Relaxed structures from a DFT study of interstitial Si at the Si core of the Frank partial of vacancy type in SiC (P63mc)

They can include metastable forms and reference structures, such as a clean host or a free molecule. Learned potentials proposed many of the starting structures, and made any amorphous part.

The defect in the perfect supercell (C384Si385, charge -2), relaxed in r2SCAN:
769
Lattice="15.992 -20.1532 0 15.992 20.1532 0 0 0 12.3107" pbc="T T T"
Si 17.771 -17.651 0.005
C 17.768 -15.742 0.005
Si 15.988 -15.123 0
C 10.66 -8.187 -0.001
Si 7.104 -7.555 0
Si 12.436 -7.558 -0.001
C 7.109 -5.662 0.001
C 12.439 -5.664 0
Si 5.327 -5.033 0.006
Si 10.661 -5.04 0.001
C 10.667 -3.152 0.002
C 15.991 -3.153 -0.001
C 5.336 -3.147 0.007
Si 3.542 -2.518 0.02
Si 8.888 -2.52 0.005
Si 14.216 -2.522 0.001
C 3.59 -0.617 0.018
C 8.902 -0.626 0.005
C 14.218 -0.628 0.002
Si 5.355 -0.001 0.008
Si 10.671 -0.003 0.003
Si 15.991 -0.004 0
C 5.355 1.893 0.003
C 10.672 1.886 0.002
C 15.992 1.885 -0.001
Si 7.122 2.518 0.002
Si 12.444 2.516 0
C 7.118 4.415 0.001
C 12.443 4.409 -0.001
Si 5.339 5.041 -0.001
Si 10.665 5.034 0
C 10.662 6.921 -0.001
Si 8.884 7.554 -0.001
Si 29.189 0.077 1.302
C 16.097 19.324 1.342
Si 15.116 -17.664 1.536
C 15.104 -15.745 1.537
Si 13.327 -15.12 1.53
Si 18.669 -15.11 1.538
C 13.325 -13.224 1.534
C 18.662 -13.219 1.536
Si 11.549 -12.595 1.534
Si 16.881 -12.598 1.536
C 11.548 -10.699 1.536
C 16.88 -10.7 1.536
C 22.21 -10.701 1.537
Si 7.992 -10.075 1.537
Si 13.325 -10.078 1.536
Si 18.656 -10.079 1.537
C 7.995 -8.188 1.538
C 13.325 -8.188 1.537
C 18.655 -8.19 1.537
C 23.984 -8.192 1.536
Si 9.771 -7.557 1.538
Si 15.102 -7.559 1.537
Si 20.432 -7.56 1.536
Si 25.763 -7.562 1.535
C 9.775 -5.663 1.54
C 15.103 -5.664 1.537
C 20.43 -5.665 1.535
C 25.759 -5.669 1.532
Si 7.996 -5.038 1.541
Si 13.326 -5.041 1.538
Si 18.655 -5.042 1.536
Si 23.985 -5.041 1.533
C 2.66 -3.168 1.527
C 8.005 -3.151 1.544
C 13.329 -3.153 1.539
C 18.652 -3.153 1.536
C 23.978 -3.153 1.532
C 29.293 -3.216 1.5
Si 6.222 -2.518 1.55
Si 11.553 -2.521 1.541
Si 16.878 -2.522 1.538
Si 22.204 -2.521 1.534
Si 27.539 -2.526 1.522
C 11.559 -0.627 1.542
C 16.877 -0.628 1.538
C 22.193 -0.626 1.534
C 27.456 -0.626 1.491
Si 8.016 -0.001 1.544
Si 13.33 -0.004 1.54
Si 18.651 -0.003 1.536
Si 23.971 -0.003 1.531
C 2.72 1.93 1.541
C 8.014 1.89 1.543
C 13.332 1.885 1.539
C 18.653 1.885 1.536
C 23.977 1.888 1.531
C 29.288 1.952 1.485
Si 4.48 2.542 1.542
Si 9.784 2.517 1.541
Si 15.105 2.516 1.538
Si 20.43 2.517 1.535
Si 25.759 2.518 1.528
C 4.465 4.434 1.541
C 9.781 4.412 1.539
C 15.105 4.409 1.537
C 20.431 4.412 1.535
C 25.759 4.417 1.53
Si 8.003 5.038 1.54
Si 13.329 5.033 1.538
Si 18.656 5.035 1.536
Si 23.985 5.037 1.533
C 7.998 6.926 1.538
C 13.326 6.919 1.538
C 18.656 6.921 1.536
C 23.984 6.928 1.535
Si 6.22 7.557 1.538
Si 11.549 7.552 1.538
Si 16.879 7.552 1.537
Si 22.208 7.557 1.536
C 11.546 9.443 1.537
C 16.88 9.442 1.536
C 22.209 9.451 1.537
Si 7.994 10.073 1.537
Si 13.325 10.066 1.536
Si 18.657 10.07 1.536
C 13.321 11.947 1.534
C 18.659 11.95 1.534
Si 15.102 12.58 1.534
Si 20.433 12.595 1.538
C 15.101 14.46 1.534
C 20.439 14.481 1.54
Si 13.317 15.075 1.512
Si 18.656 15.118 1.531
C 6.253 -0.621 1.552
Si 2.866 0.045 1.633
Si 16.813 17.657 1.584
C 1.369 -0.71 2.107
Si 30.323 -0.604 3.006
C 16.056 -18.185 3.093
Si 17.819 -17.598 3.081
C 17.795 -15.707 3.082
Si 15.998 -15.123 3.075
C 10.657 -13.223 3.073
C 15.993 -13.225 3.075
C 21.328 -13.221 3.08
Si 14.215 -12.598 3.073
Si 19.547 -12.595 3.078
C 8.882 -10.7 3.075
C 14.214 -10.7 3.075
C 19.546 -10.699 3.076
Si 10.659 -10.077 3.075
Si 15.991 -10.079 3.075
Si 21.322 -10.079 3.077
C 10.66 -8.188 3.076
C 15.99 -8.189 3.076
C 21.32 -8.19 3.075
Si 7.105 -7.556 3.078
Si 12.437 -7.558 3.076
Si 17.767 -7.56 3.076
Si 23.097 -7.56 3.074
C 7.111 -5.665 3.08
C 12.44 -5.664 3.077
C 17.766 -5.665 3.075
C 23.094 -5.666 3.072
Si 5.33 -5.033 3.078
Si 10.662 -5.04 3.079
Si 15.991 -5.041 3.076
Si 21.319 -5.041 3.074
Si 26.653 -5.043 3.071
C 5.338 -3.152 3.084
C 10.668 -3.152 3.08
C 15.991 -3.153 3.076
C 21.314 -3.153 3.073
C 26.645 -3.152 3.069
Si 3.542 -2.493 3.067
Si 8.89 -2.521 3.083
Si 14.215 -2.522 3.078
Si 19.541 -2.522 3.074
Si 24.871 -2.519 3.071
C 8.904 -0.625 3.087
C 14.217 -0.627 3.079
C 19.535 -0.627 3.074
C 24.853 -0.625 3.07
Si 5.422 0.009 3.128
Si 10.672 -0.003 3.082
Si 15.99 -0.003 3.077
Si 21.312 -0.003 3.073
Si 26.637 -0.005 3.068
C 5.369 1.905 3.089
C 10.673 1.887 3.081
C 15.992 1.885 3.076
C 21.314 1.887 3.072
C 26.644 1.888 3.069
Si 7.13 2.527 3.085
Si 12.444 2.516 3.079
Si 17.767 2.517 3.075
Si 23.094 2.517 3.071
Si 28.425 2.521 3.065
C 7.123 4.421 3.081
C 12.443 4.41 3.078
C 17.768 4.41 3.075
C 23.094 4.414 3.071
C 28.424 4.422 3.07
Si 5.342 5.043 3.082
Si 10.665 5.035 3.078
Si 15.992 5.034 3.076
Si 21.32 5.036 3.073
Si 26.651 5.039 3.07
C 10.662 6.922 3.077
C 15.991 6.919 3.076
C 21.32 6.924 3.075
Si 8.884 7.554 3.078
Si 14.214 7.551 3.076
Si 19.544 7.555 3.075
Si 24.874 7.559 3.074
C 8.882 9.448 3.076
C 14.213 9.441 3.075
C 19.545 9.446 3.076
Si 10.659 10.069 3.075
Si 15.992 10.068 3.076
Si 21.32 10.076 3.076
C 15.993 11.948 3.077
C 10.655 11.954 3.074
C 21.323 11.96 3.078
Si 12.434 12.581 3.073
Si 17.777 12.582 3.076
C 12.43 14.468 3.072
C 17.789 14.457 3.076
Si 16.012 15.064 3.084
C 16.02 16.899 3.12
Si 14.22 17.392 3.084
C 3.716 -0.608 3.174
Si 0.351 0.109 3.306
Si 15.106 -17.626 4.621
C 15.101 -15.727 4.619
Si 13.322 -15.114 4.614
Si 18.668 -15.107 4.622
C 13.324 -13.221 4.613
C 18.662 -13.218 4.621
Si 11.547 -12.593 4.612
Si 16.881 -12.597 4.614
C 11.547 -10.698 4.614
C 16.88 -10.699 4.614
C 22.21 -10.701 4.617
Si 7.993 -10.075 4.614
Si 13.325 -10.077 4.613
Si 18.656 -10.079 4.615
C 7.995 -8.188 4.616
C 13.325 -8.188 4.615
C 18.655 -8.189 4.615
C 23.984 -8.193 4.613
Si 9.771 -7.557 4.616
Si 15.102 -7.559 4.615
Si 20.431 -7.56 4.614
Si 25.762 -7.563 4.612
C 9.777 -5.664 4.617
C 15.103 -5.664 4.615
C 20.429 -5.665 4.612
C 25.758 -5.67 4.61
Si 7.998 -5.039 4.618
Si 13.327 -5.041 4.616
Si 18.654 -5.041 4.613
Si 23.984 -5.041 4.611
C 8.008 -3.154 4.622
C 13.33 -3.153 4.617
C 18.652 -3.153 4.613
C 23.977 -3.153 4.609
C 2.681 -3.147 4.62
Si 6.228 -2.519 4.622
Si 11.553 -2.521 4.619
Si 16.878 -2.522 4.614
Si 22.203 -2.521 4.611
Si 27.531 -2.528 4.617
C 11.56 -0.627 4.621
C 16.876 -0.628 4.614
C 22.192 -0.626 4.611
C 27.453 -0.631 4.644
Si 8.035 -0.001 4.639
Si 13.331 -0.004 4.618
Si 18.65 -0.003 4.612
Si 23.971 -0.003 4.61
C 2.695 1.898 4.632
C 8.018 1.891 4.626
C 13.332 1.885 4.617
C 18.652 1.885 4.613
C 23.976 1.888 4.609
C 29.292 1.952 4.64
Si 4.465 2.521 4.627
Si 9.786 2.519 4.622
Si 15.105 2.516 4.615
Si 20.429 2.518 4.611
Si 25.757 2.519 4.609
C 4.456 4.421 4.621
C 9.782 4.413 4.619
C 15.105 4.409 4.615
C 20.43 4.412 4.612
C 25.758 4.418 4.609
Si 8.004 5.038 4.62
Si 13.329 5.034 4.616
Si 18.656 5.035 4.613
Si 23.984 5.038 4.61
C 7.999 6.926 4.619
C 13.327 6.92 4.616
C 18.656 6.922 4.614
C 23.983 6.928 4.612
Si 6.22 7.558 4.619
Si 11.549 7.552 4.616
Si 16.88 7.553 4.615
Si 22.208 7.558 4.613
C 11.546 9.443 4.615
C 16.88 9.443 4.615
C 22.209 9.451 4.615
Si 7.994 10.073 4.615
Si 13.324 10.066 4.614
Si 18.657 10.072 4.617
C 13.32 11.947 4.615
C 18.659 11.953 4.619
Si 15.101 12.578 4.619
Si 20.433 12.597 4.617
C 15.096 14.456 4.623
C 20.439 14.488 4.62
Si 13.31 15.068 4.634
Si 18.66 15.121 4.611
Si 16.896 17.646 4.626
C 29.281 -3.225 4.651
C 6.288 -0.624 4.661
Si 2.758 -0.004 4.683
Si 29.202 0.064 4.756
C 1.014 -0.631 4.856
C 23.091 -5.667 6.149
C 21.312 -3.154 6.149
Si 21.306 -0.003 6.148
C 21.311 1.887 6.149
Si 23.089 2.519 6.146
C 23.092 4.415 6.148
C 15.986 -18.258 6.168
Si 17.772 -17.638 6.16
C 17.77 -15.735 6.156
Si 15.99 -15.114 6.154
C 10.653 -13.216 6.151
C 15.992 -13.221 6.154
C 21.326 -13.226 6.158
Si 14.214 -12.593 6.151
Si 19.547 -12.595 6.158
C 8.881 -10.697 6.153
C 14.214 -10.697 6.152
C 19.546 -10.699 6.156
Si 10.659 -10.075 6.153
Si 15.991 -10.078 6.153
Si 21.321 -10.079 6.155
C 10.66 -8.187 6.154
C 15.99 -8.188 6.154
C 21.319 -8.19 6.153
Si 7.106 -7.556 6.155
Si 12.437 -7.558 6.154
Si 17.767 -7.559 6.153
Si 23.096 -7.56 6.152
C 7.111 -5.664 6.158
C 12.44 -5.664 6.155
C 17.766 -5.664 6.153
Si 5.331 -5.036 6.157
Si 10.663 -5.04 6.156
Si 15.991 -5.041 6.154
Si 21.318 -5.041 6.151
Si 26.644 -5.048 6.154
C 5.344 -3.151 6.164
C 10.669 -3.153 6.159
C 15.991 -3.153 6.154
C 26.632 -3.162 6.152
Si 3.563 -2.515 6.164
Si 8.892 -2.521 6.162
Si 14.216 -2.522 6.156
Si 19.539 -2.522 6.151
Si 24.861 -2.522 6.152
C 3.621 -0.624 6.22
C 8.915 -0.626 6.175
C 14.218 -0.628 6.156
C 19.531 -0.627 6.151
C 24.828 -0.626 6.162
C 30.197 -0.629 6.199
Si 0.001 -0.001 6.235
Si 5.374 -0.003 6.189
Si 10.678 -0.003 6.165
Si 15.991 -0.004 6.154
Si 26.601 0.001 6.161
C 5.353 1.89 6.169
C 10.675 1.886 6.161
C 15.992 1.885 6.154
C 26.631 1.897 6.153
Si 7.122 2.519 6.164
Si 12.445 2.516 6.157
Si 17.767 2.517 6.152
Si 28.41 2.55 6.16
C 7.117 4.415 6.159
C 12.443 4.41 6.156
C 17.768 4.41 6.152
C 28.413 4.443 6.16
Si 5.336 5.036 6.16
Si 10.666 5.034 6.157
Si 15.992 5.034 6.154
Si 21.318 5.037 6.15
Si 26.642 5.049 6.151
C 10.662 6.922 6.156
C 15.991 6.919 6.154
C 21.319 6.925 6.152
Si 8.885 7.554 6.157
Si 14.215 7.551 6.154
Si 19.544 7.556 6.153
Si 24.871 7.562 6.151
C 8.881 9.446 6.155
C 14.214 9.442 6.154
C 19.545 9.447 6.155
Si 10.658 10.067 6.154
Si 15.992 10.069 6.155
Si 21.32 10.077 6.154
C 10.652 11.95 6.153
C 15.992 11.95 6.157
C 21.322 11.964 6.156
Si 12.43 12.575 6.159
Si 17.767 12.597 6.153
C 12.418 14.454 6.166
C 17.767 14.489 6.153
Si 15.984 15.114 6.153
C 15.985 16.998 6.163
Si 14.206 17.625 6.151
Si 15.09 -17.629 7.695
C 15.094 -15.728 7.692
Si 13.318 -15.101 7.689
Si 18.655 -15.12 7.697
C 13.324 -13.213 7.691
C 18.658 -13.226 7.695
Si 11.546 -12.59 7.69
Si 16.881 -12.595 7.692
C 11.547 -10.695 7.692
C 16.88 -10.698 7.692
C 22.209 -10.703 7.694
Si 7.992 -10.074 7.692
Si 13.325 -10.075 7.691
Si 18.656 -10.078 7.693
C 7.995 -8.187 7.694
C 13.326 -8.187 7.692
C 18.654 -8.189 7.692
C 23.981 -8.195 7.691
Si 9.771 -7.556 7.693
Si 15.102 -7.558 7.692
Si 20.431 -7.56 7.691
Si 25.759 -7.565 7.691
C 9.775 -5.663 7.695
C 15.104 -5.664 7.693
C 20.429 -5.665 7.69
C 25.749 -5.674 7.689
Si 7.997 -5.038 7.697
Si 13.327 -5.041 7.694
Si 18.654 -5.041 7.691
Si 23.978 -5.044 7.689
C 8.006 -3.152 7.7
C 13.331 -3.153 7.695
C 18.651 -3.153 7.691
C 23.968 -3.157 7.687
C 29.299 -3.164 7.688
C 2.665 -3.147 7.7
Si 6.226 -2.518 7.705
Si 11.555 -2.521 7.697
Si 16.877 -2.522 7.692
Si 22.197 -2.522 7.689
Si 27.526 -2.525 7.686
C 0.892 -0.626 7.748
C 6.252 -0.625 7.725
C 11.565 -0.627 7.701
C 16.875 -0.628 7.692
C 22.176 -0.627 7.689
C 27.508 -0.626 7.683
Si 2.674 -0.008 7.727
Si 8.017 -0.003 7.711
Si 13.334 -0.004 7.697
Si 18.648 -0.003 7.69
Si 23.946 -0.001 7.686
Si 29.298 0 7.687
C 2.668 1.887 7.705
C 8.011 1.887 7.702
C 13.334 1.885 7.695
C 18.651 1.885 7.691
C 23.965 1.891 7.687
C 29.299 1.9 7.686
Si 4.446 2.513 7.702
Si 9.782 2.516 7.699
Si 15.106 2.516 7.693
Si 20.427 2.518 7.689
Si 25.743 2.527 7.683
C 4.445 4.413 7.697
C 9.779 4.411 7.696
C 15.106 4.409 7.693
C 20.43 4.412 7.689
C 25.749 4.423 7.686
Si 8 5.035 7.698
Si 13.329 5.033 7.694
Si 18.655 5.035 7.691
Si 23.978 5.041 7.688
C 7.998 6.923 7.696
C 13.327 6.919 7.693
C 18.655 6.922 7.692
C 23.981 6.93 7.69
Si 6.219 7.555 7.696
Si 11.55 7.552 7.694
Si 16.88 7.553 7.692
Si 22.206 7.56 7.691
C 11.548 9.444 7.693
C 16.881 9.443 7.692
C 22.208 9.453 7.693
Si 7.993 10.072 7.693
Si 13.327 10.066 7.693
Si 18.655 10.076 7.692
C 13.324 11.947 7.694
C 18.656 11.962 7.693
Si 15.1 12.589 7.692
Si 20.431 12.6 7.694
C 15.094 14.479 7.691
C 20.433 14.492 7.696
Si 13.315 15.104 7.691
Si 18.651 15.12 7.695
Si 16.869 17.634 7.703
C 15.978 -18.259 9.23
Si 17.762 -17.642 9.241
C 17.764 -15.739 9.236
Si 15.986 -15.113 9.23
C 10.654 -13.218 9.228
C 15.991 -13.22 9.23
C 21.324 -13.229 9.234
Si 14.215 -12.588 9.229
Si 19.545 -12.6 9.234
C 8.881 -10.697 9.231
C 14.215 -10.694 9.23
C 19.544 -10.702 9.232
Si 10.658 -10.074 9.23
Si 15.992 -10.077 9.231
Si 21.32 -10.08 9.232
C 10.66 -8.186 9.232
C 15.991 -8.188 9.231
C 21.317 -8.191 9.23
Si 7.104 -7.554 9.233
Si 12.437 -7.557 9.232
Si 17.767 -7.559 9.231
Si 23.094 -7.561 9.23
C 7.108 -5.661 9.235
C 12.44 -5.663 9.233
C 17.767 -5.664 9.231
C 23.089 -5.668 9.228
Si 5.326 -5.034 9.237
Si 10.662 -5.04 9.234
Si 15.991 -5.041 9.232
Si 21.316 -5.042 9.229
Si 26.643 -5.047 9.224
C 10.668 -3.152 9.236
C 15.991 -3.153 9.232
C 21.31 -3.154 9.228
C 26.629 -3.161 9.219
C 5.334 -3.148 9.24
Si 3.549 -2.516 9.246
Si 8.891 -2.52 9.239
Si 14.216 -2.522 9.234
Si 19.537 -2.522 9.23
Si 24.858 -2.523 9.222
C 8.907 -0.626 9.244
C 14.219 -0.628 9.235
C 19.528 -0.627 9.23
C 24.827 -0.627 9.213
C 30.18 -0.625 9.197
Si 10.674 -0.003 9.239
Si 15.992 -0.004 9.233
Si 21.3 -0.002 9.227
Si 26.598 0 9.2
Si 31.971 -0.003 9.238
C 5.34 1.887 9.242
C 10.673 1.885 9.236
C 15.993 1.884 9.232
C 21.308 1.887 9.228
C 26.625 1.896 9.215
Si 7.113 2.515 9.239
Si 12.445 2.516 9.234
Si 17.767 2.516 9.23
Si 23.085 2.521 9.225
Si 28.407 2.537 9.211
C 7.112 4.412 9.236
C 12.443 4.409 9.233
C 17.768 4.41 9.23
C 23.089 4.416 9.227
C 28.414 4.432 9.22
Si 5.331 5.033 9.236
Si 10.665 5.033 9.233
Si 15.993 5.033 9.231
Si 21.317 5.038 9.229
Si 26.641 5.046 9.224
C 10.662 6.921 9.232
C 15.992 6.919 9.231
C 21.318 6.926 9.23
Si 8.885 7.553 9.233
Si 14.216 7.55 9.232
Si 19.543 7.557 9.23
Si 24.871 7.562 9.229
C 8.882 9.447 9.231
C 14.215 9.44 9.231
C 19.544 9.449 9.23
Si 10.659 10.069 9.231
Si 15.992 10.069 9.23
Si 21.319 10.079 9.231
C 10.654 11.954 9.229
C 15.991 11.951 9.228
C 21.321 11.965 9.233
Si 12.433 12.585 9.229
Si 17.765 12.597 9.232
C 12.422 14.473 9.225
C 17.763 14.489 9.233
Si 15.978 15.113 9.233
C 15.978 16.997 9.233
Si 14.197 17.628 9.226
C 3.562 -0.623 9.267
Si 5.338 -0.005 9.253
C 27.454 -0.626 10.719
Si 29.216 0.009 10.659
C 29.285 1.909 10.736
Si 15.085 -17.617 10.756
C 15.089 -15.722 10.764
Si 13.316 -15.099 10.758
Si 18.654 -15.123 10.777
C 13.322 -13.212 10.764
C 18.658 -13.228 10.772
Si 11.545 -12.589 10.767
Si 16.88 -12.598 10.771
C 11.547 -10.695 10.769
C 16.88 -10.7 10.77
C 22.21 -10.702 10.77
Si 7.992 -10.074 10.77
Si 13.325 -10.076 10.77
Si 18.656 -10.079 10.77
C 7.995 -8.187 10.771
C 13.325 -8.187 10.771
C 18.654 -8.189 10.77
C 23.982 -8.194 10.768
Si 9.771 -7.556 10.771
Si 15.102 -7.559 10.77
Si 20.431 -7.56 10.77
Si 25.76 -7.564 10.767
C 9.775 -5.663 10.772
C 15.103 -5.664 10.771
C 20.429 -5.665 10.769
C 25.752 -5.672 10.764
Si 7.995 -5.037 10.774
Si 13.327 -5.041 10.772
Si 18.654 -5.041 10.77
Si 23.981 -5.043 10.765
C 8.003 -3.151 10.776
C 13.33 -3.153 10.773
C 18.652 -3.153 10.77
C 23.972 -3.155 10.763
C 29.294 -3.168 10.756
C 2.662 -3.145 10.776
Si 6.221 -2.519 10.782
Si 11.554 -2.521 10.775
Si 16.878 -2.522 10.771
Si 22.199 -2.522 10.765
Si 27.524 -2.525 10.752
C 0.873 -0.623 10.758
C 6.244 -0.624 10.782
C 11.561 -0.627 10.777
C 16.875 -0.628 10.772
C 22.182 -0.627 10.763
Si 2.651 -0.004 10.807
Si 8.011 -0.003 10.778
Si 13.332 -0.004 10.774
Si 18.649 -0.003 10.77
Si 23.955 -0.002 10.755
C 2.668 1.887 10.778
C 8.011 1.887 10.775
C 13.333 1.884 10.773
C 18.652 1.885 10.77
C 23.968 1.889 10.761
Si 4.445 2.512 10.781
Si 9.782 2.516 10.773
Si 15.106 2.516 10.771
Si 20.428 2.518 10.768
Si 25.746 2.524 10.757
C 4.445 4.413 10.776
C 9.779 4.411 10.772
C 15.105 4.409 10.77
C 20.43 4.412 10.768
C 25.752 4.421 10.762
Si 8.001 5.035 10.772
Si 13.329 5.033 10.771
Si 18.655 5.035 10.769
Si 23.98 5.04 10.765
C 7.998 6.924 10.771
C 13.327 6.919 10.77
C 18.655 6.922 10.769
C 23.982 6.93 10.768
Si 6.22 7.556 10.771
Si 11.549 7.551 10.771
Si 16.88 7.553 10.77
Si 22.207 7.559 10.768
C 11.546 9.442 10.77
C 16.88 9.443 10.769
C 22.208 9.452 10.769
Si 7.994 10.072 10.77
Si 13.324 10.064 10.768
Si 18.655 10.075 10.769
C 13.32 11.942 10.765
C 18.656 11.958 10.769
Si 15.096 12.581 10.764
Si 20.43 12.6 10.772
C 15.086 14.458 10.757
C 20.432 14.492 10.774
Si 13.316 15.104 10.759
Si 18.648 15.121 10.777
Si 16.859 17.625 10.79
C 30.035 -0.624 12.116
Si 31.791 0.015 12.169
C 15.977 -18.251 12.281
C 10.653 -13.217 12.305
C 15.991 -13.226 12.308
C 21.327 -13.222 12.308
Si 14.214 -12.595 12.307
Si 19.547 -12.595 12.308
C 8.88 -10.697 12.308
C 14.214 -10.698 12.308
C 19.546 -10.699 12.308
Si 10.658 -10.075 12.309
Si 15.991 -10.079 12.309
Si 21.322 -10.079 12.309
C 15.99 -8.189 12.309
C 21.319 -8.19 12.308
Si 17.767 -7.56 12.309
Si 23.096 -7.56 12.307
C 17.766 -5.665 12.309
C 23.093 -5.666 12.306
Si 15.991 -5.041 12.309
Si 21.319 -5.041 12.307
Si 26.648 -5.046 12.3
C 21.314 -3.153 12.307
C 26.637 -3.158 12.296
Si 19.54 -2.522 12.308
Si 24.864 -2.523 12.299
C 19.534 -0.627 12.308
C 24.827 -0.627 12.289
Si 21.31 -0.003 12.306
Si 26.594 -0.002 12.272
C 21.313 1.887 12.306
C 26.632 1.896 12.291
Si 17.767 2.517 12.309
Si 23.091 2.518 12.304
Si 28.408 2.558 12.273
C 17.768 4.41 12.308
C 23.093 4.414 12.305
C 28.414 4.445 12.289
Si 15.992 5.033 12.309
Si 21.319 5.037 12.307
Si 26.643 5.049 12.3
C 15.991 6.919 12.309
C 21.32 6.925 12.307
Si 14.214 7.551 12.309
Si 19.544 7.555 12.307
Si 24.871 7.562 12.307
C 8.881 9.447 12.309
C 14.213 9.44 12.308
C 19.545 9.446 12.307
Si 10.658 10.068 12.308
Si 15.991 10.068 12.307
Si 21.32 10.077 12.308
C 15.989 11.947 12.305
C 10.653 11.951 12.306
C 21.322 11.962 12.309
Si 12.432 12.577 12.3
Si 17.766 12.59 12.308
C 12.422 14.457 12.29
C 17.765 14.472 12.307
Si 15.98 15.094 12.293
C 15.976 16.94 12.282
Si 14.215 17.635 12.296
